Relaxed structures from a DFT study of the Σ99 (771)[1-10] symmetric tilt grain boundary in fcc Al

They can include metastable forms and reference structures, such as a clean host or a free molecule. Learned potentials proposed many of the starting structures, and made any amorphous part.

One form of the boundary (Al70), relaxed in r2SCAN:
70
Lattice="2.8246 0 0 1.4123 14.0524 0 0 0 28.6458" pbc="T T T"
Al 1.412 9.954 0.125
Al 1.412 5.959 0.731
Al 1.412 1.976 1.113
Al 2.825 12.076 1.375
Al 2.825 8.093 1.757
Al 2.825 4.099 2.363
Al 2.825 0.159 2.666
Al 1.412 10.237 2.931
Al 1.412 6.191 3.55
Al 1.412 2.267 3.966
Al 2.825 12.395 4.198
Al 2.825 8.345 4.484
Al 2.825 4.338 5.244
Al 2.825 0.48 5.551
Al 1.412 10.518 5.67
Al 1.412 6.378 6.464
Al 1.412 2.594 6.956
Al 2.825 12.615 6.999
Al 2.825 8.617 7.113
Al 2.825 0.596 8.406
Al 2.825 4.711 8.406
Al 1.412 10.663 8.406
Al 2.825 8.617 9.699
Al 2.825 12.615 9.812
Al 1.412 2.594 9.856
Al 1.412 6.378 10.347
Al 1.412 10.518 11.142
Al 2.825 0.48 11.261
Al 2.825 4.338 11.568
Al 2.825 8.345 12.327
Al 2.825 12.395 12.614
Al 1.412 2.267 12.846
Al 1.412 6.191 13.262
Al 1.412 10.237 13.881
Al 2.825 0.159 14.146
Al 2.825 4.099 14.448
Al 2.825 8.093 15.054
Al 2.825 12.076 15.436
Al 1.412 1.976 15.698
Al 1.412 5.959 16.08
Al 1.412 9.954 16.686
Al 1.412 13.894 16.989
Al 2.825 3.815 17.254
Al 2.825 7.861 17.873
Al 2.825 11.785 18.289
Al 1.412 1.657 18.521
Al 1.412 5.708 18.807
Al 1.412 9.715 19.566
Al 1.412 13.573 19.874
Al 2.825 3.535 19.993
Al 2.825 7.675 20.787
Al 1.412 1.438 21.322
Al 2.825 11.458 21.279
Al 1.412 5.436 21.436
Al 2.825 3.389 22.729
Al 1.412 9.342 22.729
Al 1.412 13.456 22.729
Al 1.412 5.436 24.022
Al 1.412 1.438 24.135
Al 2.825 11.458 24.178
Al 2.825 7.675 24.67
Al 2.825 3.535 25.465
Al 1.412 13.573 25.584
Al 1.412 9.715 25.891
Al 1.412 5.708 26.65
Al 1.412 1.657 26.937
Al 2.825 11.785 27.169
Al 2.825 7.861 27.585
Al 2.825 3.815 28.204
Al 1.412 13.894 28.469

One form of the boundary (Al70), relaxed in r2SCAN:
70
Lattice="2.8246 0 0 1.4123 14.0524 0 0 0 28.6461" pbc="T T T"
Al 3.531 8.684 0.279
Al 0.706 4.759 0.512
Al 0.706 0.835 0.928
Al 2.118 10.842 1.547
Al 2.118 6.867 1.812
Al 2.118 2.928 2.114
Al 3.531 12.986 2.72
Al 3.531 9.003 3.102
Al 0.706 5.05 3.364
Al 0.706 1.067 3.746
Al 2.118 11.125 4.352
Al 2.118 7.185 4.654
Al 2.118 3.211 4.919
Al 3.531 13.217 5.538
Al 3.531 9.293 5.955
Al 0.706 5.369 6.187
Al 0.706 1.319 6.473
Al 2.118 11.364 7.232
Al 2.118 7.506 7.54
Al 2.118 3.492 7.658
Al 3.531 13.404 8.453
Al 3.531 9.621 8.945
Al 0.706 5.589 8.988
Al 0.706 1.591 9.102
Al 2.118 3.637 10.395
Al 2.118 7.623 10.395
Al 2.118 11.737 10.395
Al 0.706 1.591 11.687
Al 0.706 5.589 11.801
Al 3.531 9.621 11.844
Al 3.531 13.404 12.336
Al 2.118 3.492 13.131
Al 2.118 7.506 13.25
Al 2.118 11.364 13.557
Al 0.706 1.319 14.316
Al 0.706 5.369 14.602
Al 3.531 9.293 14.835
Al 3.531 13.217 15.251
Al 2.118 3.211 15.87
Al 2.118 7.185 16.135
Al 2.118 11.125 16.437
Al 0.706 1.067 17.043
Al 0.706 5.05 17.425
Al 3.531 9.003 17.687
Al 3.531 12.986 18.069
Al 2.118 2.928 18.675
Al 2.118 6.867 18.978
Al 2.118 10.842 19.243
Al 0.706 0.835 19.861
Al 0.706 4.759 20.278
Al 3.531 8.684 20.51
Al 3.531 12.734 20.796
Al 2.118 2.688 21.555
Al 2.118 6.546 21.863
Al 2.118 10.561 21.982
Al 0.706 0.648 22.776
Al 0.706 4.432 23.268
Al 3.531 8.464 23.311
Al 3.531 12.462 23.425
Al 2.118 2.315 24.718
Al 2.118 6.43 24.718
Al 2.118 10.415 24.718
Al 3.531 12.462 26.011
Al 3.531 8.464 26.124
Al 0.706 4.432 26.167
Al 0.706 0.648 26.66
Al 2.118 10.561 27.454
Al 2.118 6.546 27.573
Al 2.118 2.688 27.88
Al 3.531 12.734 28.639

One form of the boundary (Al68), relaxed in r2SCAN:
68
Lattice="2.8246 0 0 1.4123 14.0524 0 0 0 27.8785" pbc="T T T"
Al 2.118 11.052 0.285
Al 2.118 7.026 0.6
Al 2.118 3.001 0.915
Al 3.531 13.146 1.447
Al 3.531 9.203 1.863
Al 0.706 5.17 2.113
Al 0.706 1.151 2.652
Al 2.118 11.32 3.119
Al 2.118 7.364 3.381
Al 2.118 3.285 3.651
Al 3.531 13.374 4.369
Al 3.531 9.526 4.721
Al 0.706 5.48 4.84
Al 0.706 1.351 5.594
Al 2.118 11.648 6.116
Al 2.118 7.596 6.168
Al 2.118 3.579 6.278
Al 0.706 5.633 7.57
Al 3.531 9.644 7.57
Al 3.531 13.767 7.57
Al 2.118 3.579 8.861
Al 2.118 7.596 8.972
Al 2.118 11.648 9.023
Al 0.706 1.351 9.545
Al 0.706 5.48 10.3
Al 3.531 9.526 10.418
Al 3.531 13.374 10.77
Al 2.118 3.285 11.488
Al 2.118 7.364 11.758
Al 2.118 11.32 12.021
Al 0.706 1.151 12.487
Al 0.706 5.17 13.026
Al 3.531 9.203 13.276
Al 3.531 13.146 13.692
Al 2.118 3.001 14.224
Al 2.118 7.026 14.539
Al 2.118 11.052 14.855
Al 0.706 0.907 15.386
Al 0.706 4.849 15.803
Al 3.531 8.882 16.053
Al 3.531 12.901 16.591
Al 2.118 2.733 17.058
Al 2.118 6.688 17.321
Al 2.118 10.768 17.59
Al 0.706 0.678 18.308
Al 0.706 4.526 18.66
Al 3.531 8.572 18.779
Al 3.531 12.701 19.533
Al 2.118 2.404 20.055
Al 2.118 6.457 20.107
Al 2.118 10.473 20.217
Al 0.706 0.286 21.509
Al 0.706 4.408 21.509
Al 3.531 8.419 21.509
Al 2.118 10.473 22.801
Al 2.118 6.457 22.911
Al 2.118 2.404 22.962
Al 3.531 12.701 23.484
Al 3.531 8.572 24.239
Al 0.706 4.526 24.357
Al 0.706 0.678 24.709
Al 2.118 10.768 25.427
Al 2.118 6.688 25.697
Al 2.118 2.733 25.96
Al 3.531 12.901 26.427
Al 3.531 8.882 26.965
Al 0.706 4.849 27.215
Al 0.706 0.907 27.632

One form of the boundary (Al138), relaxed in r2SCAN:
138
Lattice="5.6493 0 0 -1.4123 14.0524 0 0 0 28.3568" pbc="T T T"
Al 0.006 6.21 0.306
Al 2.823 6.214 0.284
Al 0.002 2.296 0.696
Al 2.828 2.291 0.704
Al 1.414 12.397 0.897
Al 4.239 12.368 0.919
Al 4.237 8.354 1.214
Al 1.413 8.307 1.468
Al 1.417 4.378 1.996
Al 4.24 4.388 2.001
Al 1.41 0.463 2.243
Al 4.245 0.464 2.241
Al 0.029 10.505 2.383
Al 2.801 10.504 2.384
Al 0.023 6.443 3.249
Al 2.811 6.448 3.237
Al 0.005 2.572 3.633
Al 2.827 2.566 3.633
Al 1.416 12.609 3.682
Al 4.241 12.582 3.695
Al 4.244 8.659 3.801
Al 1.412 0.58 5.073
Al 4.245 0.58 5.073
Al 1.419 4.691 5.073
Al 4.24 4.66 5.073
Al 1.417 8.133 5.073
Al 0.057 10.601 5.073
Al 2.776 10.599 5.073
Al 4.244 8.659 6.345
Al 0.005 2.572 6.514
Al 2.827 2.566 6.513
Al 1.416 12.609 6.464
Al 4.241 12.582 6.451
Al 0.023 6.443 6.898
Al 2.811 6.448 6.91
Al 0.029 10.505 7.764
Al 2.801 10.504 7.762
Al 1.41 0.463 7.903
Al 4.245 0.464 7.906
Al 4.24 4.388 8.145
Al 1.417 4.378 8.15
Al 1.413 8.307 8.678
Al 4.237 8.354 8.932
Al 1.414 12.397 9.25
Al 4.239 12.368 9.227
Al 2.828 2.291 9.442
Al 0.002 2.296 9.45
Al 0.006 6.21 9.841
Al 2.823 6.214 9.863
Al 0.01 10.213 10.484
Al 2.815 10.217 10.481
Al 1.407 0.165 10.75
Al 4.244 0.164 10.753
Al 1.42 4.12 11.047
Al 4.234 4.125 11.044
Al 1.415 8.073 11.566
Al 4.233 8.082 11.653
Al 1.411 12.07 12.043
Al 4.237 12.057 12.026
Al 0 1.995 12.299
Al 2.826 1.982 12.282
Al 0.004 5.971 12.672
Al 2.822 5.98 12.758
Al 0.003 9.927 13.281
Al 2.817 9.933 13.278
Al -0.007 13.889 13.572
Al 2.83 13.887 13.575
Al 1.422 3.836 13.843
Al 4.227 3.839 13.841
Al 1.414 7.839 14.462
Al 4.231 7.842 14.484
Al 1.409 11.761 14.883
Al 4.235 11.756 14.875
Al -0.002 1.685 15.097
Al 2.823 1.656 15.075
Al 0 5.698 15.392
Al 2.824 5.745 15.647
Al -0.003 9.664 16.179
Al 2.82 9.675 16.174
Al -0.008 13.589 16.419
Al 2.827 13.589 16.422
Al 1.436 3.549 16.563
Al 4.208 3.548 16.561
Al 1.426 7.604 17.415
Al 4.214 7.61 17.427
Al 1.41 11.486 17.812
Al 4.232 11.48 17.811
Al 2.821 1.444 17.861
Al -0.004 1.47 17.873
Al -0.007 5.393 17.98
Al 1.461 3.454 19.252
Al 4.18 3.452 19.252
Al 2.82 5.92 19.252
Al -0.003 9.392 19.252
Al 2.818 9.362 19.252
Al -0.008 13.473 19.252
Al 2.825 13.473 19.252
Al -0.007 5.393 20.523
Al 2.821 1.444 20.642
Al -0.004 1.47 20.63
Al 1.41 11.486 20.691
Al 4.232 11.48 20.692
Al 1.426 7.604 21.088
Al 4.214 7.61 21.076
Al 1.436 3.549 21.94
Al 4.208 3.548 21.942
Al -0.008 13.589 22.084
Al 2.827 13.589 22.081
Al -0.003 9.664 22.324
Al 2.82 9.675 22.329
Al 2.824 5.745 22.856
Al 0 5.698 23.111
Al -0.002 1.685 23.406
Al 2.823 1.656 23.428
Al 1.409 11.761 23.62
Al 4.235 11.756 23.629
Al 1.414 7.839 24.041
Al 4.231 7.842 24.019
Al 1.422 3.836 24.66
Al 4.227 3.839 24.662
Al -0.007 13.889 24.931
Al 2.83 13.887 24.928
Al 0.003 9.927 25.222
Al 2.817 9.933 25.225
Al 2.822 5.98 25.745
Al 0.004 5.971 25.831
Al 0 1.995 26.204
Al 2.826 1.982 26.221
Al 1.411 12.07 26.46
Al 4.237 12.057 26.477
Al 1.415 8.073 26.937
Al 4.233 8.082 26.85
Al 1.42 4.12 27.456
Al 4.234 4.125 27.459
Al 1.407 0.165 27.753
Al 4.244 0.164 27.751
Al 0.01 10.213 28.019
Al 2.815 10.217 28.022

One form of the boundary (Al68), relaxed in r2SCAN:
68
Lattice="2.8246 0 0 1.4123 14.0524 0 0 0 27.8785" pbc="T T T"
Al 2.825 6.12 0.224
Al 2.825 2.177 0.64
Al 1.412 12.197 0.89
Al 1.412 8.178 1.429
Al 1.412 4.293 1.896
Al 1.412 0.338 2.158
Al 2.825 10.311 2.428
Al 2.825 6.348 3.146
Al 2.825 2.5 3.498
Al 1.412 12.506 3.617
Al 1.412 8.377 4.371
Al 1.412 0.57 4.945
Al 1.412 4.622 4.893
Al 2.825 10.605 5.055
Al 2.825 2.618 6.347
Al 2.825 6.741 6.347
Al 1.412 12.66 6.347
Al 2.825 10.605 7.638
Al 1.412 0.57 7.749
Al 1.412 4.622 7.8
Al 1.412 8.377 8.322
Al 1.412 12.506 9.077
Al 2.825 2.5 9.195
Al 2.825 6.348 9.547
Al 2.825 10.311 10.265
Al 1.412 0.338 10.535
Al 1.412 4.293 10.798
Al 1.412 8.178 11.265
Al 1.412 12.197 11.803
Al 2.825 2.177 12.053
Al 2.825 6.12 12.47
Al 2.825 10.027 13.001
Al 1.412 0 13.316
Al 1.412 4.025 13.632
Al 1.412 7.933 14.163
Al 1.412 11.876 14.58
Al 2.825 1.856 14.83
Al 2.825 5.875 15.368
Al 2.825 9.759 15.835
Al 2.825 13.714 16.098
Al 1.412 3.741 16.368
Al 1.412 7.704 17.085
Al 1.412 11.553 17.437
Al 2.825 1.546 17.556
Al 2.825 5.675 18.31
Al 2.825 9.431 18.832
Al 2.825 13.483 18.884
Al 1.412 3.447 18.994
Al 2.825 1.393 20.286
Al 1.412 7.312 20.286
Al 1.412 11.435 20.286
Al 1.412 3.447 21.578
Al 2.825 9.431 21.739
Al 2.825 13.483 21.688
Al 2.825 5.675 22.261
Al 2.825 1.546 23.016
Al 1.412 11.553 23.134
Al 1.412 7.704 23.486
Al 1.412 3.741 24.204
Al 2.825 13.714 24.474
Al 2.825 9.759 24.737
Al 2.825 5.875 25.204
Al 2.825 1.856 25.742
Al 1.412 11.876 25.992
Al 1.412 7.933 26.409
Al 1.412 4.025 26.94
Al 1.412 0 27.256
Al 2.825 10.027 27.571

One form of the boundary (Al72), relaxed in r2SCAN:
72
Lattice="2.8246 0 0 1.4123 14.0524 0 0 0 29.4523" pbc="T T T"
Al 2.825 10.153 0.063
Al 2.825 6.164 0.491
Al 2.825 2.196 0.992
Al 1.412 12.294 1.343
Al 1.412 8.303 1.631
Al 1.412 4.289 2.186
Al 1.412 0.37 2.607
Al 2.825 10.46 2.873
Al 2.825 6.422 3.249
Al 2.825 2.444 3.861
Al 1.412 12.613 4.18
Al 1.412 8.594 4.373
Al 1.412 4.539 5.05
Al 1.412 0.639 5.538
Al 2.825 10.745 5.662
Al 2.825 6.725 5.944
Al 2.825 2.761 6.811
Al 1.412 8.844 7.083
Al 1.412 12.771 7.067
Al 1.412 6.387 8.235
Al 1.412 0.752 8.47
Al 2.825 10.752 8.497
Al 1.412 3.901 8.992
Al 1.412 8.589 9.762
Al 1.412 12.651 9.949
Al 2.825 2.15 10.474
Al 2.825 6.253 10.693
Al 2.825 10.423 11.276
Al 1.412 0.163 11.719
Al 1.412 4.152 11.932
Al 1.412 8.166 12.433
Al 1.412 12.147 12.911
Al 2.825 2.053 13.257
Al 2.825 6.02 13.556
Al 2.825 10.01 14.079
Al 2.825 13.981 14.51
Al 1.412 3.899 14.789
Al 1.412 7.889 15.217
Al 1.412 11.856 15.718
Al 2.825 1.758 16.07
Al 2.825 5.749 16.357
Al 2.825 9.763 16.912
Al 2.825 13.682 17.333
Al 1.412 3.593 17.599
Al 1.412 7.631 17.975
Al 1.412 11.609 18.587
Al 2.825 1.439 18.906
Al 2.825 5.459 19.099
Al 2.825 9.513 19.776
Al 2.825 13.414 20.264
Al 1.412 3.307 20.388
Al 1.412 7.328 20.67
Al 1.412 11.291 21.537
Al 2.825 1.282 21.793
Al 2.825 5.208 21.809
Al 2.825 7.665 22.961
Al 1.412 3.301 23.223
Al 2.825 13.3 23.196
Al 2.825 10.151 23.718
Al 2.825 5.463 24.488
Al 2.825 1.401 24.675
Al 1.412 11.903 25.2
Al 1.412 7.799 25.419
Al 1.412 3.629 26.002
Al 2.825 13.889 26.445
Al 2.825 9.901 26.658
Al 2.825 5.887 27.159
Al 2.825 1.906 27.637
Al 1.412 11.999 27.983
Al 1.412 8.032 28.282
Al 1.412 4.043 28.806
Al 1.412 0.072 29.236

The cleaved cell (Al70), relaxed in r2SCAN:
70
Lattice="2.8246 0 0 1.4123 14.0524 0 0 0 41.6458" pbc="T T F"
Al 1.414 10.757 6.867
Al 2.827 0.694 7.254
Al 2.827 4.7 7.604
Al 2.827 8.671 8.013
Al 2.827 12.637 8.351
Al 1.414 2.579 8.713
Al 1.414 6.574 9.103
Al 1.414 10.539 9.63
Al 2.827 0.441 9.998
Al 2.827 4.431 10.359
Al 2.827 8.41 10.8
Al 2.827 12.369 11.19
Al 1.414 2.294 11.55
Al 1.414 6.288 11.952
Al 1.414 10.248 12.448
Al 2.827 0.139 12.828
Al 2.827 4.133 13.183
Al 2.827 8.125 13.653
Al 2.827 12.065 14.069
Al 1.414 1.976 14.395
Al 1.414 6.002 14.776
Al 1.414 9.96 15.312
Al 1.414 13.88 15.677
Al 2.827 3.835 15.969
Al 2.827 7.88 16.533
Al 2.827 11.772 16.959
Al 1.414 1.652 17.216
Al 1.414 5.736 17.509
Al 1.414 9.72 18.225
Al 1.414 13.553 18.557
Al 2.827 3.545 18.693
Al 2.827 7.696 19.493
Al 1.414 1.426 20.011
Al 2.827 11.432 19.974
Al 1.414 5.449 20.143
Al 2.827 3.385 21.431
Al 1.414 13.428 21.432
Al 1.414 9.337 21.47
Al 1.414 5.429 22.734
Al 1.414 1.417 22.835
Al 2.827 11.448 22.91
Al 2.827 7.659 23.417
Al 2.827 3.518 24.169
Al 1.414 13.551 24.298
Al 1.414 9.699 24.616
Al 1.414 5.699 25.357
Al 1.414 1.631 25.628
Al 2.827 11.759 25.884
Al 2.827 7.855 26.345
Al 2.827 3.79 26.909
Al 1.414 13.852 27.192
Al 1.414 9.947 27.54
Al 1.414 5.964 28.089
Al 1.414 1.93 28.448
Al 2.827 12.04 28.785
Al 2.827 8.113 29.206
Al 2.827 4.097 29.714
Al 2.827 0.108 30.066
Al 1.414 10.217 30.444
Al 1.414 6.243 30.884
Al 1.414 2.241 31.273
Al 2.827 12.32 31.64
Al 2.827 8.375 32.025
Al 2.827 4.394 32.559
Al 2.827 0.386 32.907
Al 1.414 10.475 33.291
Al 1.414 6.497 33.657
Al 1.414 2.493 34.02
Al 2.827 12.577 34.4
Al 2.827 8.591 34.779

The cleaved cell (Al70), relaxed in r2SCAN:
70
Lattice="2.8246 0 0 1.4123 14.0524 0 0 0 41.6458" pbc="T T F"
Al 1.414 10.665 6.665
Al 2.827 0.652 7.072
Al 2.827 8.566 7.796
Al 2.827 12.567 8.144
Al 1.414 2.506 8.576
Al 1.414 6.5 8.93
Al 1.414 10.462 9.411
Al 2.827 0.356 9.806
Al 2.827 4.389 10.024
Al 2.827 8.356 10.59
Al 2.827 12.305 10.977
Al 1.414 2.246 11.346
Al 1.414 6.233 11.739
Al 1.414 10.196 12.225
Al 2.827 0.101 12.605
Al 2.827 4.091 12.92
Al 2.827 8.085 13.431
Al 2.827 12.033 13.857
Al 1.414 1.95 14.174
Al 1.414 5.957 14.546
Al 1.414 9.932 15.099
Al 1.414 13.857 15.447
Al 2.827 3.798 15.734
Al 2.827 7.858 16.303
Al 2.827 11.758 16.741
Al 1.414 1.635 16.992
Al 1.414 5.705 17.275
Al 1.414 9.709 18.016
Al 1.414 13.542 18.339
Al 2.827 3.531 18.461
Al 2.827 7.693 19.267
Al 1.414 1.428 19.789
Al 2.827 11.434 19.751
Al 1.414 5.439 19.904
Al 2.827 3.396 21.196
Al 1.414 9.344 21.245
Al 1.414 13.437 21.204
Al 1.414 5.461 22.496
Al 1.414 1.438 22.606
Al 2.827 11.457 22.685
Al 2.827 7.687 23.195
Al 2.827 3.55 23.932
Al 1.414 13.582 24.074
Al 1.414 9.73 24.412
Al 1.414 5.742 25.125
Al 1.414 1.661 25.398
Al 2.827 11.793 25.665
Al 2.827 7.891 26.116
Al 2.827 3.835 26.676
Al 1.414 13.891 26.967
Al 1.414 9.986 27.321
Al 1.414 6.016 27.857
Al 1.414 1.961 28.226
Al 2.827 12.076 28.563
Al 2.827 8.16 28.979
Al 2.827 4.141 29.449
Al 2.827 0.15 29.842
Al 1.414 10.268 30.223
Al 1.414 6.293 30.673
Al 1.414 2.285 31.055
Al 2.827 12.382 31.428
Al 2.827 8.413 31.819
Al 2.827 4.433 32.234
Al 2.827 0.467 32.718
Al 1.414 10.543 33.059
Al 1.414 6.552 33.502
Al 1.414 2.546 33.841
Al 2.827 12.638 34.191
Al 2.827 8.69 34.563
Al 2.827 4.644 34.981
